Relaxed structures from a DFT study of the reaction Zr* + 2 Ga(CH3)3(g) → [2 Ga in Zr's place, with 2 CH3 adsorbed]* + Zr(CH3)4(g) at a top Zr atom (originally bonded to 6 O) on bare monoclinic ZrO2(-111)

They can include metastable forms and reference structures, such as a clean host or a free molecule. Learned potentials proposed many of the starting structures, and made any amorphous part.

A slab (C2Ga2H6O72Zr35), relaxed in r2SCAN+rVV10 with the first 36 atoms held:
117
Lattice="11.9703 0 0 -4.9808 11.1149 0 0 0 27.5" pbc="T T F"
O 8.003 3.232 6
O 2.352 6.937 6
O -3.298 10.642 6
O 10.682 0.442 6.446
O 5.031 4.147 6.446
O -0.619 7.852 6.446
O 4.436 0.532 6.537
O -1.214 4.237 6.537
O 5.106 7.942 6.537
O 8.232 0.659 6.926
Zr 9.528 2.347 6.899
O 2.582 4.364 6.926
Zr 3.877 6.052 6.899
O -3.069 8.069 6.926
Zr -1.773 9.757 6.899
O 1.8 2.027 7.142
O 8.12 5.732 7.142
O 2.47 9.437 7.142
Zr 3.832 2.599 7.155
Zr -1.819 6.304 7.155
Zr 4.501 10.009 7.155
Zr 6.307 0.128 7.431
Zr 0.589 0.353 7.428
Zr 0.657 3.833 7.431
Zr 6.909 4.058 7.428
Zr 6.976 7.538 7.431
Zr 1.258 7.763 7.428
O 5.876 2.143 7.948
O 0.226 5.848 7.948
O 6.546 9.553 7.948
O -0.562 2.257 8.149
O 5.758 5.962 8.149
O 0.108 9.667 8.149
O 8.593 3.098 8.498
O 2.943 6.803 8.498
O -2.708 10.508 8.498
O 3.776 2.957 9.142
O -1.875 6.67 9.135
O 4.442 10.362 9.135
O 6.693 0.226 9.516
O 1.049 3.922 9.503
O 7.369 7.608 9.517
O 0.249 0.306 9.743
O 6.571 4.003 9.743
O 0.904 7.717 9.726
Zr -0.108 5.775 10.043
Zr 5.547 2.072 10.057
Zr 6.205 9.478 10.054
O 4.248 0.478 10.197
O -1.418 4.189 10.173
O 4.927 7.872 10.188
Zr -0.278 2.305 10.29
Zr 6.047 5.985 10.296
Zr 0.387 9.705 10.285
Zr 8.631 3.585 10.532
Zr 2.971 7.325 10.506
Zr -2.687 11.019 10.514
O 9.748 1.714 10.608
O 4.098 5.421 10.605
O -1.569 9.139 10.609
Zr 8.45 0.126 10.756
Zr 2.794 3.841 10.753
Zr -2.851 7.539 10.756
O 1.778 1.89 11.101
O 8.125 5.559 11.115
O 2.427 9.303 11.065
O 7.305 1.991 11.332
O 1.659 5.7 11.274
O -4.008 9.393 11.292
O 4.552 2.938 11.672
O -1.077 6.673 11.65
O 5.208 10.316 11.665
O -0.167 2.964 12.217
O 6.088 6.509 12.308
O 0.389 10.228 12.308
O 3.277 7.348 12.631
O -2.426 11.084 12.657
O 8.099 0.038 12.831
O 9.043 3.55 12.765
O 2.464 3.785 12.864
O -3.181 7.492 12.855
Zr 1.345 1.878 13.312
Zr 2.06 5.802 13.348
Zr 7.692 2.036 13.442
Zr 7.786 5.535 13.385
Zr 2.087 9.272 13.375
Zr -3.628 9.494 13.367
O 0.181 0.199 13.581
Zr 4.495 3.309 13.645
Ga -1.109 3.902 13.591
O 6.574 3.861 13.603
Zr -1.123 7.069 13.625
O 0.911 7.612 13.649
Zr 5.146 10.636 13.679
O 0.143 5.314 13.816
O 5.73 1.562 13.913
Zr 5.149 7.227 13.911
O 6.443 8.933 13.912
Zr -0.546 10.983 13.903
O 3.222 1.793 14.348
O 3.936 5.372 14.27
O -2.273 5.491 14.264
O -1.754 9.119 14.272
O 3.96 9.099 14.366
O 9.355 1.328 14.54
O -0.095 2.693 14.694
O 6.689 6.35 14.806
O 0.99 10.105 14.796
Ga 10.657 1.859 15.915
H 5.997 10.325 16.157
H 9.432 4.064 16.412
H 0.486 0.102 16.497
C 11.368 0.137 16.598
C 9.809 3.236 17.015
H 8.976 2.812 17.58
H 11.126 0.065 17.66
H -1.45 3.652 17.732

A slab (C2Ga2H6O72Zr35), relaxed in r2SCAN+rVV10 with the first 36 atoms held:
117
Lattice="11.9703 0 0 -4.9808 11.1149 0 0 0 27.5" pbc="T T F"
O 8.003 3.232 6
O 2.352 6.937 6
O -3.298 10.642 6
O 10.682 0.442 6.446
O 5.031 4.147 6.446
O -0.619 7.852 6.446
O 4.436 0.532 6.537
O -1.214 4.237 6.537
O 5.106 7.942 6.537
O 8.232 0.659 6.926
Zr 9.528 2.347 6.899
O 2.582 4.364 6.926
Zr 3.877 6.052 6.899
O -3.069 8.069 6.926
Zr -1.773 9.757 6.899
O 1.8 2.027 7.142
O 8.12 5.732 7.142
O 2.47 9.437 7.142
Zr 3.832 2.599 7.155
Zr -1.819 6.304 7.155
Zr 4.501 10.009 7.155
Zr 6.307 0.128 7.431
Zr 0.589 0.353 7.428
Zr 0.657 3.833 7.431
Zr 6.909 4.058 7.428
Zr 6.976 7.538 7.431
Zr 1.258 7.763 7.428
O 5.876 2.143 7.948
O 0.226 5.848 7.948
O 6.546 9.553 7.948
O -0.562 2.257 8.149
O 5.758 5.962 8.149
O 0.108 9.667 8.149
O 8.593 3.098 8.498
O 2.943 6.803 8.498
O -2.708 10.508 8.498
O 3.771 2.98 9.143
O -1.863 6.688 9.137
O 4.455 10.367 9.138
O 6.689 0.219 9.501
O 1.051 3.914 9.517
O 7.378 7.628 9.514
O 6.559 4.012 9.742
O 0.917 7.719 9.73
O 0.263 0.311 9.751
Zr 5.524 2.068 10.049
O 4.227 0.482 10.149
Zr -0.101 5.775 10.056
Zr 6.223 9.477 10.052
O -1.408 4.18 10.16
O 4.927 7.887 10.192
Zr -0.288 2.306 10.302
Zr 6.053 6.004 10.288
Zr 0.394 9.702 10.287
Zr 8.616 3.603 10.495
Zr 2.967 7.321 10.516
Zr -2.681 11.025 10.525
O 9.721 1.722 10.569
O 4.106 5.437 10.632
O -1.544 9.141 10.65
Zr 8.449 0.136 10.737
Zr 2.799 3.855 10.767
Zr -2.828 7.524 10.774
O 2.467 9.315 11.044
O 1.768 1.913 11.147
O 8.13 5.595 11.062
O 7.266 1.964 11.29
O 1.663 5.691 11.294
O -3.993 9.381 11.317
O 4.536 2.926 11.689
O -1.089 6.592 11.666
O 5.259 10.372 11.671
O -0.316 2.801 12.284
O 6.149 6.548 12.293
O 0.479 10.408 12.254
O 8.86 3.589 12.611
O 3.355 7.392 12.667
O -2.384 11.054 12.657
O 8.128 0.063 12.844
O 2.452 3.842 12.893
O -3.133 7.456 12.899
O 0.878 7.682 13.128
Zr 7.858 5.525 13.325
Zr 2.147 9.295 13.309
Zr 1.378 1.921 13.353
Zr 7.631 2.058 13.36
Zr 2.138 5.855 13.394
Zr -3.57 9.486 13.382
O 6.54 3.898 13.581
Zr 5.204 10.736 13.647
O 0.256 0.238 13.746
Ga -1.449 3.346 13.706
Zr 4.504 3.343 13.664
Zr -1.016 7.043 13.657
Zr 5.243 7.274 13.903
O 6.486 8.988 13.903
Zr -0.501 10.99 13.873
O 5.738 1.581 14.006
O -2.054 5.261 14.081
O 9.545 1.687 14.21
O 4.018 5.415 14.239
O -1.682 9.063 14.249
O 3.245 1.797 14.329
O 4.023 9.199 14.347
O 0.534 5.788 14.621
O 0.175 3.004 14.702
O 0.994 10.009 14.747
O 6.797 6.369 14.769
Ga 0.453 4.385 16.007
H 2.775 3.328 16.352
H 2.885 5.07 16.65
H 9.99 3.971 16.711
C 2.255 4.189 16.781
H -1.552 5.652 17.002
C -1.181 4.627 17.064
H 2.161 4.008 17.854
H -0.999 4.398 18.116

A slab (C2Ga2H6O72Zr35), relaxed in r2SCAN+rVV10 with the first 36 atoms held:
117
Lattice="11.9703 0 0 -4.9808 11.1149 0 0 0 27.5" pbc="T T F"
O 8.003 3.232 6
O 2.352 6.937 6
O -3.298 10.642 6
O 10.682 0.442 6.446
O 5.031 4.147 6.446
O -0.619 7.852 6.446
O 4.436 0.532 6.537
O -1.214 4.237 6.537
O 5.106 7.942 6.537
O 8.232 0.659 6.926
Zr 9.528 2.347 6.899
O 2.582 4.364 6.926
Zr 3.877 6.052 6.899
O -3.069 8.069 6.926
Zr -1.773 9.757 6.899
O 1.8 2.027 7.142
O 8.12 5.732 7.142
O 2.47 9.437 7.142
Zr 3.832 2.599 7.155
Zr -1.819 6.304 7.155
Zr 4.501 10.009 7.155
Zr 6.307 0.128 7.431
Zr 0.589 0.353 7.428
Zr 0.657 3.833 7.431
Zr 6.909 4.058 7.428
Zr 6.976 7.538 7.431
Zr 1.258 7.763 7.428
O 5.876 2.143 7.948
O 0.226 5.848 7.948
O 6.546 9.553 7.948
O -0.562 2.257 8.149
O 5.758 5.962 8.149
O 0.108 9.667 8.149
O 8.593 3.098 8.498
O 2.943 6.803 8.498
O -2.708 10.508 8.498
O 3.79 3.009 9.125
O -1.876 6.676 9.14
O 4.452 10.383 9.141
O 6.696 0.218 9.506
O 1.043 3.914 9.506
O 7.371 7.622 9.521
O 0.267 0.309 9.728
O 6.563 4.024 9.736
O 0.914 7.724 9.726
Zr 6.196 9.481 10.047
O 4.238 0.474 10.103
Zr 5.556 2.071 10.059
Zr -0.122 5.776 10.059
O -1.389 4.16 10.23
O 4.918 7.883 10.185
Zr -0.276 2.285 10.259
Zr 6.061 5.999 10.316
Zr 0.402 9.707 10.291
Zr 8.602 3.584 10.529
Zr 2.958 7.334 10.514
Zr -2.658 11.014 10.476
O 9.739 1.731 10.581
Zr 2.805 3.866 10.728
O 4.116 5.443 10.668
O -1.544 9.135 10.678
Zr 8.43 0.178 10.78
Zr -2.855 7.515 10.774
O 2.472 9.327 11.046
O 1.832 1.906 11.067
O 8.138 5.576 11.105
O 7.3 2.01 11.271
O 1.648 5.692 11.278
O -4 9.411 11.31
O 4.472 2.875 11.657
O -1.133 6.573 11.669
O 5.253 10.365 11.67
O 0.467 10.472 12.24
O -0.228 2.548 12.279
O 6.183 6.629 12.304
O 2.592 0.018 12.63
O 3.341 7.362 12.66
O 9.005 3.627 12.761
O 8.091 0.076 12.865
O 2.412 3.838 12.871
O -3.152 7.5 12.892
O 0.872 7.758 12.979
Zr 1.524 1.81 13.221
O 6.489 3.974 13.246
Zr 2.146 9.33 13.295
Zr 7.883 5.546 13.427
Zr 2.09 5.87 13.366
Zr -3.603 9.523 13.367
Zr 7.639 2.136 13.593
Ga 10.538 2.94 13.6
Zr 4.522 3.398 13.6
Zr -1.033 7.256 13.6
Zr 5.208 10.652 13.652
O 0.31 0.24 13.809
Zr 5.214 7.251 13.9
O 6.508 8.954 13.95
Zr -0.482 11.059 13.868
O 5.713 1.659 14.007
O 9.653 1.434 14.204
O 3.963 5.411 14.241
O -1.702 9.182 14.221
O 3.254 1.83 14.342
O 4.006 9.134 14.342
O -2.074 5.652 14.434
O 0.512 6.04 14.642
O 0.979 10.041 14.738
O -0.105 3.317 14.767
O 6.729 6.303 14.813
Ga -0.643 4.88 15.583
C 7.89 3.062 15.683
H 8.885 3.382 16.009
H 7.169 3.807 16.036
H 7.697 2.135 16.25
C -0.913 5.118 17.481
H -1.01 6.178 17.714
H -1.821 4.607 17.801
H -0.069 4.711 18.038
